Relaxed crystal structures

Zn15PbGe16As8P24 (P1), relaxed in r2SCANh:
{"group": "P1", "cell": {"a": 12.144, "b": 12.413, "c": 11.103, "alpha": 117.04, "beta": 63.07, "gamma": 102.02}, "sites": [["Pb", "1a", 0.1601, 0.9898, 0.5615], ["Zn", "1a", 0.3719, 0.7473, 0.808], ["Zn", "1a", 0.6271, 0.2479, 0.6881], ["Zn", "1a", 0.8696, 0.9983, 0.9395], ["Zn", "1a", 0.1275, 0.4916, 0.8167], ["Zn", "1a", 0.3716, 0.2503, 0.0579], ["Zn", "1a", 0.6288, 0.7497, 0.9402], ["Zn", "1a", 0.871, 0.4998, 0.1852], ["Zn", "1a", 0.1287, 0.9993, 0.0651], ["Zn", "1a", 0.3773, 0.7443, 0.2942], ["Zn", "1a", 0.6304, 0.2503, 0.1887], ["Zn", "1a", 0.871, 1.0036, 0.4346], ["Zn", "1a", 0.1293, 0.505, 0.3158], ["Zn", "1a", 0.3733, 0.253, 0.5582], ["Zn", "1a", 0.6301, 0.75, 0.4403], ["Zn", "1a", 0.8694, 0.4998, 0.6858], ["Ge", "1a", 0.1276, 0.7333, 0.6875], ["Ge", "1a", 0.3788, 0.9896, 0.691], ["Ge", "1a", 0.6319, 0.9927, 0.805], ["Ge", "1a", 0.8719, 0.2453, 0.8119], ["Ge", "1a", 0.1249, 0.244, 0.9363], ["Ge", "1a", 0.3744, 0.4915, 0.935], ["Ge", "1a", 0.627, 0.4917, 0.056], ["Ge", "1a", 0.8726, 0.7428, 0.0627], ["Ge", "1a", 0.1268, 0.7427, 0.1766], ["Ge", "1a", 0.3765, 0.9969, 0.1799], ["Ge", "1a", 0.6251, 0.9934, 0.3078], ["Ge", "1a", 0.8724, 0.244, 0.3124], ["Ge", "1a", 0.126, 0.2518, 0.4251], ["Ge", "1a", 0.3739, 0.4952, 0.4385], ["Ge", "1a", 0.6272, 0.4936, 0.5559], ["Ge", "1a", 0.8746, 0.7422, 0.5635], ["As", "1a", 0, 0.8693, 0.9364], ["As", "1a", 0.5038, 0.1225, 0.0554], ["As", "1a", -0.0007, 0.3732, 0.1891], ["As", "1a", 0.5019, 0.6212, 0.3083], ["As", "1a", -0.0046, 0.8669, 0.4304], ["As", "1a", 0.4953, 0.1185, 0.561], ["As", "1a", -0.0005, 0.3708, 0.684], ["As", "1a", 0.5001, 0.6198, 0.8103], ["P", "1a", 0.0004, 0.6226, 0.5631], ["P", "1a", 0.2961, 0.8191, 0.5564], ["P", "1a", 0.2482, 0.1184, 0.9319], ["P", "1a", 0.5054, 0.8724, 0.6891], ["P", "1a", 0.7502, 0.12, 0.6879], ["P", "1a", 0.7502, 0.3707, 0.0548], ["P", "1a", -0.0118, 0.1316, 0.8292], ["P", "1a", 0.2497, 0.3658, 0.8142], ["P", "1a", 0.2488, 0.6204, 0.1776], ["P", "1a", 0.5006, 0.3726, 0.9347], ["P", "1a", 0.7485, 0.62, 0.9398], ["P", "1a", 0.7493, 0.8709, 0.307], ["P", "1a", -0.0012, 0.6219, 0.0603], ["P", "1a", 0.2505, 0.8705, 0.0614], ["P", "1a", 0.2585, 0.1371, 0.415], ["P", "1a", 0.4986, 0.8769, 0.1857], ["P", "1a", 0.748, 0.12, 0.1908], ["P", "1a", 0.7483, 0.3695, 0.5567], ["P", "1a", -0.0004, 0.1252, 0.3099], ["P", "1a", 0.2518, 0.3772, 0.3099], ["P", "1a", 0.2481, 0.6098, 0.6877], ["P", "1a", 0.5019, 0.3744, 0.4347], ["P", "1a", 0.7509, 0.6202, 0.4397], ["P", "1a", 0.7522, 0.8698, 0.8073]]}

SrZn15Ge16As8P24 (P1), no spin, relaxed in r2SCANh:
{"group": "P1", "cell": {"a": 12.128, "b": 12.426, "c": 11.134, "alpha": 117.11, "beta": 63.19, "gamma": 102.08}, "sites": [["Sr", "1a", 0.1786, 1.0215, 0.5772], ["Zn", "1a", 0.3725, 0.7471, 0.8084], ["Zn", "1a", 0.626, 0.2478, 0.6886], ["Zn", "1a", 0.8659, 0.9964, 0.9433], ["Zn", "1a", 0.1277, 0.4928, 0.8163], ["Zn", "1a", 0.3714, 0.2504, 0.0579], ["Zn", "1a", 0.6288, 0.7503, 0.9404], ["Zn", "1a", 0.8711, 0.5007, 0.1853], ["Zn", "1a", 0.1284, 1, 0.0656], ["Zn", "1a", 0.3769, 0.7435, 0.2972], ["Zn", "1a", 0.6305, 0.2501, 0.1874], ["Zn", "1a", 0.8767, 0.9992, 0.4326], ["Zn", "1a", 0.13, 0.5098, 0.3182], ["Zn", "1a", 0.3761, 0.257, 0.5576], ["Zn", "1a", 0.6318, 0.7498, 0.4386], ["Zn", "1a", 0.8695, 0.4995, 0.6856], ["Ge", "1a", 0.1264, 0.7323, 0.6888], ["Ge", "1a", 0.378, 0.9856, 0.6924], ["Ge", "1a", 0.6352, 0.9937, 0.8016], ["Ge", "1a", 0.8705, 0.2468, 0.8135], ["Ge", "1a", 0.1199, 0.2473, 0.9429], ["Ge", "1a", 0.3738, 0.4915, 0.9348], ["Ge", "1a", 0.6265, 0.493, 0.0557], ["Ge", "1a", 0.8725, 0.7424, 0.0633], ["Ge", "1a", 0.1255, 0.7449, 0.1789], ["Ge", "1a", 0.3799, 0.9958, 0.1733], ["Ge", "1a", 0.6248, 0.9931, 0.3092], ["Ge", "1a", 0.8717, 0.2442, 0.3136], ["Ge", "1a", 0.1267, 0.2538, 0.4223], ["Ge", "1a", 0.3743, 0.4947, 0.4369], ["Ge", "1a", 0.6294, 0.4961, 0.5558], ["Ge", "1a", 0.8786, 0.746, 0.5614], ["As", "1a", -0.0004, 0.8686, 0.9372], ["As", "1a", 0.5067, 0.1213, 0.0497], ["As", "1a", -0.0018, 0.3767, 0.1953], ["As", "1a", 0.5029, 0.6208, 0.3076], ["As", "1a", 0.0062, 0.8716, 0.4336], ["As", "1a", 0.4922, 0.1154, 0.5622], ["As", "1a", 0.0004, 0.3704, 0.6828], ["As", "1a", 0.5005, 0.6194, 0.8101], ["P", "1a", -0.0004, 0.6235, 0.5644], ["P", "1a", 0.2789, 0.8305, 0.5609], ["P", "1a", 0.247, 0.1185, 0.9319], ["P", "1a", 0.5075, 0.8709, 0.6881], ["P", "1a", 0.7525, 0.1199, 0.6838], ["P", "1a", 0.749, 0.3724, 0.0552], ["P", "1a", -0.0218, 0.1368, 0.8447], ["P", "1a", 0.2478, 0.3652, 0.8146], ["P", "1a", 0.2491, 0.6214, 0.1763], ["P", "1a", 0.4999, 0.3728, 0.9349], ["P", "1a", 0.7486, 0.6204, 0.9396], ["P", "1a", 0.7507, 0.8712, 0.3072], ["P", "1a", -0.0005, 0.6218, 0.0597], ["P", "1a", 0.2505, 0.8701, 0.0598], ["P", "1a", 0.2718, 0.1462, 0.3986], ["P", "1a", 0.4982, 0.8766, 0.1867], ["P", "1a", 0.7459, 0.1199, 0.1934], ["P", "1a", 0.7473, 0.3694, 0.5572], ["P", "1a", -0.0006, 0.125, 0.3098], ["P", "1a", 0.2513, 0.3798, 0.3084], ["P", "1a", 0.25, 0.6098, 0.6859], ["P", "1a", 0.5047, 0.3765, 0.4339], ["P", "1a", 0.7533, 0.6221, 0.4398], ["P", "1a", 0.7524, 0.8693, 0.8054]]}

ZrZn16Ge15As8P24 (P1), relaxed in r2SCANh:
{"group": "P1", "cell": {"a": 12.186, "b": 12.32, "c": 11.041, "alpha": 116.71, "beta": 63.23, "gamma": 101.61}, "sites": [["Zn", "1a", 0.129, 0.9997, 0.5648], ["Zn", "1a", 0.3745, 0.7457, 0.8137], ["Zn", "1a", 0.6313, 0.2479, 0.6934], ["Zn", "1a", 0.8719, 0.9961, 0.9374], ["Zn", "1a", 0.1291, 0.4932, 0.8206], ["Zn", "1a", 0.3712, 0.247, 0.063], ["Zn", "1a", 0.6329, 0.7467, 0.9408], ["Zn", "1a", 0.8709, 0.4962, 0.1879], ["Zn", "1a", 0.1295, 0.9982, 0.0694], ["Zn", "1a", 0.3737, 0.7482, 0.3089], ["Zn", "1a", 0.6318, 0.2444, 0.1893], ["Zn", "1a", 0.8713, 0.9965, 0.4371], ["Zn", "1a", 0.1292, 0.4953, 0.3153], ["Zn", "1a", 0.3717, 0.246, 0.5622], ["Zn", "1a", 0.623, 0.7467, 0.4444], ["Zn", "1a", 0.8682, 0.494, 0.6882], ["Zr", "1a", 0.1303, 0.7362, 0.6759], ["Ge", "1a", 0.3787, 0.996, 0.6894], ["Ge", "1a", 0.6268, 0.9902, 0.8085], ["Ge", "1a", 0.8745, 0.2398, 0.8145], ["Ge", "1a", 0.1271, 0.2385, 0.9334], ["Ge", "1a", 0.3746, 0.4901, 0.9403], ["Ge", "1a", 0.6264, 0.4902, 0.0597], ["Ge", "1a", 0.8708, 0.7406, 0.0714], ["Ge", "1a", 0.1267, 0.7401, 0.1836], ["Ge", "1a", 0.3744, 0.9899, 0.1887], ["Ge", "1a", 0.6275, 0.9907, 0.3088], ["Ge", "1a", 0.8745, 0.2397, 0.3142], ["Ge", "1a", 0.1267, 0.2414, 0.4337], ["Ge", "1a", 0.3777, 0.4846, 0.4376], ["Ge", "1a", 0.6266, 0.489, 0.5578], ["Ge", "1a", 0.868, 0.7385, 0.56], ["As", "1a", -0.0046, 0.868, 0.9482], ["As", "1a", 0.5005, 0.1178, 0.0627], ["As", "1a", 0.0004, 0.3667, 0.1869], ["As", "1a", 0.4971, 0.6161, 0.3134], ["As", "1a", -0.0004, 0.8674, 0.4375], ["As", "1a", 0.5046, 0.1219, 0.563], ["As", "1a", 0.0004, 0.3683, 0.689], ["As", "1a", 0.5032, 0.6171, 0.8136], ["P", "1a", -0.0125, 0.6144, 0.5573], ["P", "1a", 0.2597, 0.8794, 0.5616], ["P", "1a", 0.2506, 0.1171, 0.9345], ["P", "1a", 0.4988, 0.8715, 0.6913], ["P", "1a", 0.7511, 0.1171, 0.6915], ["P", "1a", 0.7506, 0.3667, 0.0585], ["P", "1a", 0.0008, 0.1192, 0.8134], ["P", "1a", 0.2513, 0.3652, 0.8172], ["P", "1a", 0.2501, 0.6177, 0.1846], ["P", "1a", 0.5008, 0.3699, 0.9396], ["P", "1a", 0.7509, 0.617, 0.9432], ["P", "1a", 0.7465, 0.8672, 0.3142], ["P", "1a", 0, 0.6197, 0.0655], ["P", "1a", 0.2505, 0.8667, 0.0661], ["P", "1a", 0.2506, 0.1186, 0.4325], ["P", "1a", 0.503, 0.8706, 0.1864], ["P", "1a", 0.7516, 0.1164, 0.1904], ["P", "1a", 0.7496, 0.3659, 0.5581], ["P", "1a", 0.0004, 0.1207, 0.3153], ["P", "1a", 0.2506, 0.3676, 0.3167], ["P", "1a", 0.2595, 0.6059, 0.6823], ["P", "1a", 0.504, 0.3652, 0.4352], ["P", "1a", 0.7445, 0.6164, 0.439], ["P", "1a", 0.7509, 0.8668, 0.8068]]}

CdZn15Ge16As8P24 (P1), relaxed in r2SCANh:
{"group": "P1", "cell": {"a": 12.143, "b": 12.324, "c": 11.056, "alpha": 116.68, "beta": 63.17, "gamma": 101.69}, "sites": [["Cd", "1a", 0.1299, 0.9996, 0.5644], ["Zn", "1a", 0.3716, 0.7494, 0.8098], ["Zn", "1a", 0.6289, 0.2493, 0.6898], ["Zn", "1a", 0.8689, 0.999, 0.9384], ["Zn", "1a", 0.1293, 0.4972, 0.8134], ["Zn", "1a", 0.3715, 0.2499, 0.0594], ["Zn", "1a", 0.629, 0.75, 0.9399], ["Zn", "1a", 0.8707, 0.4998, 0.1851], ["Zn", "1a", 0.1288, 0.9997, 0.0649], ["Zn", "1a", 0.3729, 0.748, 0.3071], ["Zn", "1a", 0.6291, 0.2498, 0.1896], ["Zn", "1a", 0.8693, 1.0009, 0.4338], ["Zn", "1a", 0.1293, 0.5022, 0.3161], ["Zn", "1a", 0.3727, 0.2513, 0.5606], ["Zn", "1a", 0.6293, 0.7497, 0.4399], ["Zn", "1a", 0.8709, 0.4996, 0.685], ["Ge", "1a", 0.1271, 0.7406, 0.683], ["Ge", "1a", 0.375, 0.9925, 0.6891], ["Ge", "1a", 0.6287, 0.9931, 0.8048], ["Ge", "1a", 0.8725, 0.2451, 0.8139], ["Ge", "1a", 0.1258, 0.2456, 0.9356], ["Ge", "1a", 0.3738, 0.493, 0.937], ["Ge", "1a", 0.6262, 0.4935, 0.0561], ["Ge", "1a", 0.8733, 0.7427, 0.062], ["Ge", "1a", 0.1261, 0.7408, 0.1772], ["Ge", "1a", 0.3753, 0.9935, 0.1833], ["Ge", "1a", 0.6249, 0.9931, 0.3068], ["Ge", "1a", 0.8731, 0.2436, 0.3128], ["Ge", "1a", 0.1271, 0.2455, 0.4283], ["Ge", "1a", 0.3741, 0.4932, 0.437], ["Ge", "1a", 0.6263, 0.4929, 0.5561], ["Ge", "1a", 0.8729, 0.7415, 0.5619], ["As", "1a", 0.0001, 0.8703, 0.9359], ["As", "1a", 0.502, 0.1207, 0.0576], ["As", "1a", -0.0005, 0.3732, 0.1892], ["As", "1a", 0.5008, 0.6206, 0.3099], ["As", "1a", -0.0065, 0.8643, 0.428], ["As", "1a", 0.499, 0.1199, 0.5613], ["As", "1a", 0.0005, 0.3702, 0.6841], ["As", "1a", 0.5002, 0.6205, 0.8104], ["P", "1a", 0.0005, 0.6234, 0.5624], ["P", "1a", 0.2573, 0.8621, 0.5639], ["P", "1a", 0.2494, 0.1201, 0.9324], ["P", "1a", 0.5019, 0.8729, 0.6873], ["P", "1a", 0.7513, 0.1204, 0.6883], ["P", "1a", 0.7488, 0.3712, 0.057], ["P", "1a", -0.0069, 0.1297, 0.826], ["P", "1a", 0.2501, 0.3695, 0.8145], ["P", "1a", 0.2498, 0.6205, 0.1806], ["P", "1a", 0.5002, 0.3731, 0.9363], ["P", "1a", 0.7498, 0.6202, 0.9387], ["P", "1a", 0.7487, 0.8701, 0.306], ["P", "1a", -0.0003, 0.6207, 0.0584], ["P", "1a", 0.2498, 0.87, 0.063], ["P", "1a", 0.2567, 0.1272, 0.4234], ["P", "1a", 0.4993, 0.8736, 0.1863], ["P", "1a", 0.7487, 0.1203, 0.1908], ["P", "1a", 0.7494, 0.37, 0.557], ["P", "1a", 0.0001, 0.1235, 0.3108], ["P", "1a", 0.2508, 0.3725, 0.3124], ["P", "1a", 0.2506, 0.6177, 0.6823], ["P", "1a", 0.5008, 0.3733, 0.4363], ["P", "1a", 0.7495, 0.6193, 0.4393], ["P", "1a", 0.7509, 0.8699, 0.806]]}

Zn15Ge17As8P24 (P1), no spin, relaxed in r2SCANh:
{"group": "P1", "cell": {"a": 12.052, "b": 12.461, "c": 11.106, "alpha": 117.6, "beta": 62.86, "gamma": 102.22}, "sites": [["Ge", "1a", 0.1299, 0.9996, 0.5644], ["Zn", "1a", 0.3454, 0.7427, 0.8161], ["Zn", "1a", 0.5983, 0.2419, 0.6926], ["Zn", "1a", 0.8468, 0.9905, 0.9372], ["Zn", "1a", 0.1004, 0.4876, 0.8261], ["Zn", "1a", 0.3448, 0.2456, 0.0629], ["Zn", "1a", 0.5993, 0.7465, 0.9509], ["Zn", "1a", 0.8458, 0.4954, 0.1905], ["Zn", "1a", 0.1009, 0.9943, 0.0702], ["Zn", "1a", 0.3448, 0.7434, 0.3176], ["Zn", "1a", 0.6059, 0.2439, 0.1914], ["Zn", "1a", 0.8493, 0.9995, 0.4416], ["Zn", "1a", 0.1008, 0.5022, 0.3181], ["Zn", "1a", 0.3439, 0.2455, 0.5615], ["Zn", "1a", 0.6063, 0.7451, 0.4451], ["Zn", "1a", 0.8396, 0.4939, 0.693], ["Ge", "1a", 0.1009, 0.721, 0.6928], ["Ge", "1a", 0.3444, 0.9804, 0.6912], ["Ge", "1a", 0.5995, 0.9879, 0.8111], ["Ge", "1a", 0.8484, 0.2369, 0.8112], ["Ge", "1a", 0.1017, 0.2345, 0.9348], ["Ge", "1a", 0.3477, 0.4875, 0.9417], ["Ge", "1a", 0.6005, 0.4874, 0.0617], ["Ge", "1a", 0.8466, 0.7385, 0.0707], ["Ge", "1a", 0.1035, 0.7431, 0.1876], ["Ge", "1a", 0.3459, 0.994, 0.1937], ["Ge", "1a", 0.5998, 0.9884, 0.3128], ["Ge", "1a", 0.8456, 0.2383, 0.316], ["Ge", "1a", 0.1009, 0.2528, 0.4269], ["Ge", "1a", 0.3486, 0.4881, 0.4421], ["Ge", "1a", 0.6012, 0.4894, 0.5607], ["Ge", "1a", 0.851, 0.741, 0.573], ["As", "1a", -0.0271, 0.8607, 0.9403], ["As", "1a", 0.473, 0.1177, 0.0653], ["As", "1a", -0.0274, 0.3639, 0.1885], ["As", "1a", 0.4752, 0.6166, 0.3175], ["As", "1a", -0.0213, 0.8723, 0.4485], ["As", "1a", 0.4655, 0.1117, 0.5665], ["As", "1a", -0.0276, 0.3675, 0.69], ["As", "1a", 0.4736, 0.6149, 0.8169], ["P", "1a", -0.0285, 0.6149, 0.5693], ["P", "1a", 0.2186, 0.8423, 0.5774], ["P", "1a", 0.2225, 0.1118, 0.9359], ["P", "1a", 0.4727, 0.8652, 0.692], ["P", "1a", 0.7207, 0.1144, 0.6936], ["P", "1a", 0.7258, 0.3647, 0.059], ["P", "1a", -0.0275, 0.1156, 0.8136], ["P", "1a", 0.2236, 0.3605, 0.8194], ["P", "1a", 0.2236, 0.6182, 0.1855], ["P", "1a", 0.4736, 0.3682, 0.9408], ["P", "1a", 0.7207, 0.6166, 0.9485], ["P", "1a", 0.7246, 0.8674, 0.3149], ["P", "1a", -0.0268, 0.6212, 0.0722], ["P", "1a", 0.2236, 0.8677, 0.069], ["P", "1a", 0.2186, 0.1336, 0.4288], ["P", "1a", 0.4675, 0.8714, 0.1981], ["P", "1a", 0.7233, 0.1128, 0.192], ["P", "1a", 0.7197, 0.3634, 0.5612], ["P", "1a", -0.0276, 0.1223, 0.3162], ["P", "1a", 0.2249, 0.3773, 0.3127], ["P", "1a", 0.2245, 0.6023, 0.6929], ["P", "1a", 0.4755, 0.3674, 0.4385], ["P", "1a", 0.7273, 0.6171, 0.4457], ["P", "1a", 0.7203, 0.8657, 0.8151]]}

MgZn15Ge16As8P24 (P1), relaxed in r2SCANh:
{"group": "P1", "cell": {"a": 12.136, "b": 12.32, "c": 11.054, "alpha": 116.69, "beta": 63.16, "gamma": 101.7}, "sites": [["Mg", "1a", 0.1301, 0.9995, 0.564], ["Zn", "1a", 0.3715, 0.7493, 0.8096], ["Zn", "1a", 0.6287, 0.2493, 0.6897], ["Zn", "1a", 0.8698, 0.9993, 0.9372], ["Zn", "1a", 0.1291, 0.4973, 0.8137], ["Zn", "1a", 0.3714, 0.25, 0.0596], ["Zn", "1a", 0.629, 0.75, 0.9399], ["Zn", "1a", 0.8708, 0.4997, 0.185], ["Zn", "1a", 0.1288, 0.9997, 0.0649], ["Zn", "1a", 0.372, 0.7488, 0.3084], ["Zn", "1a", 0.6292, 0.2497, 0.1896], ["Zn", "1a", 0.8704, 1.0001, 0.4339], ["Zn", "1a", 0.1292, 0.5022, 0.3159], ["Zn", "1a", 0.3718, 0.2506, 0.5601], ["Zn", "1a", 0.6293, 0.7498, 0.4398], ["Zn", "1a", 0.8707, 0.4997, 0.685], ["Ge", "1a", 0.1269, 0.7405, 0.6828], ["Ge", "1a", 0.3749, 0.9925, 0.689], ["Ge", "1a", 0.6284, 0.9932, 0.8049], ["Ge", "1a", 0.8724, 0.2451, 0.8138], ["Ge", "1a", 0.1257, 0.2451, 0.9351], ["Ge", "1a", 0.3737, 0.4931, 0.937], ["Ge", "1a", 0.626, 0.4936, 0.0563], ["Ge", "1a", 0.8733, 0.7429, 0.0621], ["Ge", "1a", 0.1259, 0.7414, 0.1777], ["Ge", "1a", 0.3753, 0.9936, 0.1834], ["Ge", "1a", 0.6254, 0.9931, 0.3066], ["Ge", "1a", 0.8732, 0.2434, 0.3126], ["Ge", "1a", 0.1269, 0.2456, 0.4286], ["Ge", "1a", 0.374, 0.4932, 0.437], ["Ge", "1a", 0.6262, 0.4929, 0.5561], ["Ge", "1a", 0.873, 0.7417, 0.5618], ["As", "1a", 0, 0.8703, 0.9357], ["As", "1a", 0.5018, 0.1209, 0.0578], ["As", "1a", -0.0004, 0.3728, 0.1887], ["As", "1a", 0.5004, 0.6209, 0.3102], ["As", "1a", -0.004, 0.8654, 0.4299], ["As", "1a", 0.499, 0.12, 0.5612], ["As", "1a", 0.0001, 0.3706, 0.6844], ["As", "1a", 0.5002, 0.6205, 0.8104], ["P", "1a", 0.0002, 0.6231, 0.5624], ["P", "1a", 0.2553, 0.8638, 0.5654], ["P", "1a", 0.2496, 0.1202, 0.9324], ["P", "1a", 0.5017, 0.8728, 0.6871], ["P", "1a", 0.751, 0.1203, 0.6881], ["P", "1a", 0.7488, 0.3712, 0.0571], ["P", "1a", -0.0053, 0.1289, 0.8226], ["P", "1a", 0.2501, 0.3694, 0.8144], ["P", "1a", 0.2497, 0.6207, 0.1807], ["P", "1a", 0.5002, 0.3732, 0.9363], ["P", "1a", 0.7498, 0.6203, 0.9388], ["P", "1a", 0.7492, 0.8702, 0.3062], ["P", "1a", -0.0003, 0.6211, 0.0589], ["P", "1a", 0.25, 0.8699, 0.0627], ["P", "1a", 0.2548, 0.1257, 0.4239], ["P", "1a", 0.4994, 0.8736, 0.1864], ["P", "1a", 0.7491, 0.1201, 0.1901], ["P", "1a", 0.7493, 0.3699, 0.5568], ["P", "1a", 0, 0.1234, 0.311], ["P", "1a", 0.2507, 0.3725, 0.3125], ["P", "1a", 0.2504, 0.6177, 0.6822], ["P", "1a", 0.5005, 0.373, 0.4363], ["P", "1a", 0.7495, 0.6194, 0.4391], ["P", "1a", 0.7507, 0.87, 0.806]]}

Zn16Ge15SiAs8P24 (P1), relaxed in r2SCANh:
{"group": "P1", "cell": {"a": 12.108, "b": 12.274, "c": 11.013, "alpha": 116.64, "beta": 63.19, "gamma": 101.69}, "sites": [["Zn", "1a", 0.129, 0.9997, 0.5648], ["Zn", "1a", 0.3695, 0.7508, 0.8092], ["Zn", "1a", 0.629, 0.2508, 0.6894], ["Zn", "1a", 0.8724, 1.0002, 0.9343], ["Zn", "1a", 0.129, 0.5018, 0.8142], ["Zn", "1a", 0.3715, 0.2507, 0.0593], ["Zn", "1a", 0.6284, 0.7508, 0.9399], ["Zn", "1a", 0.8711, 0.5009, 0.1849], ["Zn", "1a", 0.1288, 1.0004, 0.0631], ["Zn", "1a", 0.3698, 0.7508, 0.3113], ["Zn", "1a", 0.629, 0.251, 0.1898], ["Zn", "1a", 0.8709, 1.0008, 0.4344], ["Zn", "1a", 0.1292, 0.5012, 0.3159], ["Zn", "1a", 0.3711, 0.2508, 0.5595], ["Zn", "1a", 0.6303, 0.7508, 0.439], ["Zn", "1a", 0.8726, 0.5015, 0.6839], ["Si", "1a", 0.1271, 0.744, 0.6801], ["Ge", "1a", 0.3729, 0.9933, 0.687], ["Ge", "1a", 0.6266, 0.9941, 0.8058], ["Ge", "1a", 0.8738, 0.2442, 0.8118], ["Ge", "1a", 0.1266, 0.2451, 0.931], ["Ge", "1a", 0.3737, 0.4946, 0.9368], ["Ge", "1a", 0.6267, 0.4944, 0.0556], ["Ge", "1a", 0.8748, 0.7441, 0.06], ["Ge", "1a", 0.1264, 0.7443, 0.1808], ["Ge", "1a", 0.3736, 0.994, 0.1869], ["Ge", "1a", 0.6264, 0.9941, 0.3056], ["Ge", "1a", 0.8737, 0.2443, 0.3119], ["Ge", "1a", 0.1266, 0.2434, 0.4304], ["Ge", "1a", 0.373, 0.4951, 0.4372], ["Ge", "1a", 0.6265, 0.4946, 0.5561], ["Ge", "1a", 0.8749, 0.7447, 0.5628], ["As", "1a", 0.0039, 0.8685, 0.9284], ["As", "1a", 0.5002, 0.1218, 0.0601], ["As", "1a", 0.0003, 0.3726, 0.1859], ["As", "1a", 0.5005, 0.6223, 0.3101], ["As", "1a", 0, 0.8722, 0.4351], ["As", "1a", 0.4996, 0.1213, 0.5601], ["As", "1a", 0.0004, 0.3716, 0.6846], ["As", "1a", 0.4993, 0.6225, 0.81], ["P", "1a", 0.0039, 0.6274, 0.564], ["P", "1a", 0.2468, 0.8682, 0.5669], ["P", "1a", 0.2501, 0.1216, 0.9311], ["P", "1a", 0.5003, 0.8736, 0.6858], ["P", "1a", 0.7502, 0.1211, 0.6883], ["P", "1a", 0.75, 0.3713, 0.0562], ["P", "1a", 0.0003, 0.1243, 0.8114], ["P", "1a", 0.2503, 0.372, 0.8131], ["P", "1a", 0.2497, 0.6211, 0.1813], ["P", "1a", 0.5002, 0.3742, 0.936], ["P", "1a", 0.7504, 0.6212, 0.9376], ["P", "1a", 0.7508, 0.871, 0.3046], ["P", "1a", 0, 0.6239, 0.0611], ["P", "1a", 0.2499, 0.8714, 0.0634], ["P", "1a", 0.25, 0.1205, 0.4314], ["P", "1a", 0.4993, 0.8736, 0.187], ["P", "1a", 0.7506, 0.121, 0.188], ["P", "1a", 0.7504, 0.3717, 0.5564], ["P", "1a", 0.0001, 0.1235, 0.3103], ["P", "1a", 0.2505, 0.3707, 0.3131], ["P", "1a", 0.2465, 0.6239, 0.6805], ["P", "1a", 0.4996, 0.3748, 0.4367], ["P", "1a", 0.7513, 0.6215, 0.4391], ["P", "1a", 0.7501, 0.8714, 0.8068]]}

TiZn16Ge15As8P24 (P1), relaxed in r2SCANh:
{"group": "P1", "cell": {"a": 12.146, "b": 12.299, "c": 11.023, "alpha": 116.69, "beta": 63.22, "gamma": 101.64}, "sites": [["Zn", "1a", 0.129, 0.9997, 0.5648], ["Zn", "1a", 0.3715, 0.748, 0.812], ["Zn", "1a", 0.6304, 0.25, 0.6924], ["Zn", "1a", 0.8726, 0.9983, 0.9364], ["Zn", "1a", 0.1291, 0.4977, 0.8186], ["Zn", "1a", 0.3713, 0.249, 0.0618], ["Zn", "1a", 0.6306, 0.749, 0.941], ["Zn", "1a", 0.8707, 0.4987, 0.1872], ["Zn", "1a", 0.1284, 0.9997, 0.0664], ["Zn", "1a", 0.3711, 0.75, 0.3113], ["Zn", "1a", 0.6307, 0.2473, 0.1894], ["Zn", "1a", 0.8707, 0.9987, 0.4364], ["Zn", "1a", 0.1288, 0.4987, 0.3176], ["Zn", "1a", 0.3713, 0.2485, 0.5614], ["Zn", "1a", 0.6252, 0.7489, 0.4428], ["Zn", "1a", 0.8703, 0.4978, 0.6865], ["Ti", "1a", 0.1294, 0.74, 0.6779], ["Ge", "1a", 0.3762, 0.9959, 0.6887], ["Ge", "1a", 0.6265, 0.9923, 0.8078], ["Ge", "1a", 0.8742, 0.2421, 0.8137], ["Ge", "1a", 0.1268, 0.2424, 0.9332], ["Ge", "1a", 0.3739, 0.4928, 0.9398], ["Ge", "1a", 0.6264, 0.4926, 0.0585], ["Ge", "1a", 0.8722, 0.7428, 0.0672], ["Ge", "1a", 0.126, 0.7425, 0.1831], ["Ge", "1a", 0.3736, 0.9919, 0.1881], ["Ge", "1a", 0.6267, 0.9927, 0.3079], ["Ge", "1a", 0.874, 0.2422, 0.3136], ["Ge", "1a", 0.1264, 0.2424, 0.4325], ["Ge", "1a", 0.3756, 0.489, 0.4377], ["Ge", "1a", 0.6262, 0.492, 0.5576], ["Ge", "1a", 0.8704, 0.7416, 0.5618], ["As", "1a", 0.0001, 0.8658, 0.9365], ["As", "1a", 0.5001, 0.1199, 0.0621], ["As", "1a", 0.0001, 0.3702, 0.1876], ["As", "1a", 0.4979, 0.619, 0.3125], ["As", "1a", -0.0008, 0.87, 0.4371], ["As", "1a", 0.5027, 0.1226, 0.5622], ["As", "1a", 0.0004, 0.3701, 0.6874], ["As", "1a", 0.501, 0.62, 0.8126], ["P", "1a", -0.0052, 0.623, 0.5629], ["P", "1a", 0.2532, 0.8749, 0.5666], ["P", "1a", 0.2503, 0.1199, 0.9336], ["P", "1a", 0.4989, 0.8729, 0.6896], ["P", "1a", 0.7505, 0.1193, 0.6906], ["P", "1a", 0.7502, 0.3691, 0.0579], ["P", "1a", 0.0008, 0.1219, 0.813], ["P", "1a", 0.2509, 0.3688, 0.8159], ["P", "1a", 0.2493, 0.6198, 0.1842], ["P", "1a", 0.5003, 0.3724, 0.9387], ["P", "1a", 0.7505, 0.6193, 0.9411], ["P", "1a", 0.7477, 0.8693, 0.3108], ["P", "1a", -0.0004, 0.622, 0.0641], ["P", "1a", 0.2494, 0.8692, 0.0652], ["P", "1a", 0.2502, 0.1197, 0.4324], ["P", "1a", 0.5008, 0.8723, 0.1874], ["P", "1a", 0.7513, 0.1185, 0.1894], ["P", "1a", 0.7499, 0.3692, 0.5579], ["P", "1a", -0.0002, 0.122, 0.3133], ["P", "1a", 0.2504, 0.369, 0.3153], ["P", "1a", 0.2528, 0.614, 0.6806], ["P", "1a", 0.5023, 0.3693, 0.4359], ["P", "1a", 0.7468, 0.6192, 0.4396], ["P", "1a", 0.7504, 0.8694, 0.8076]]}
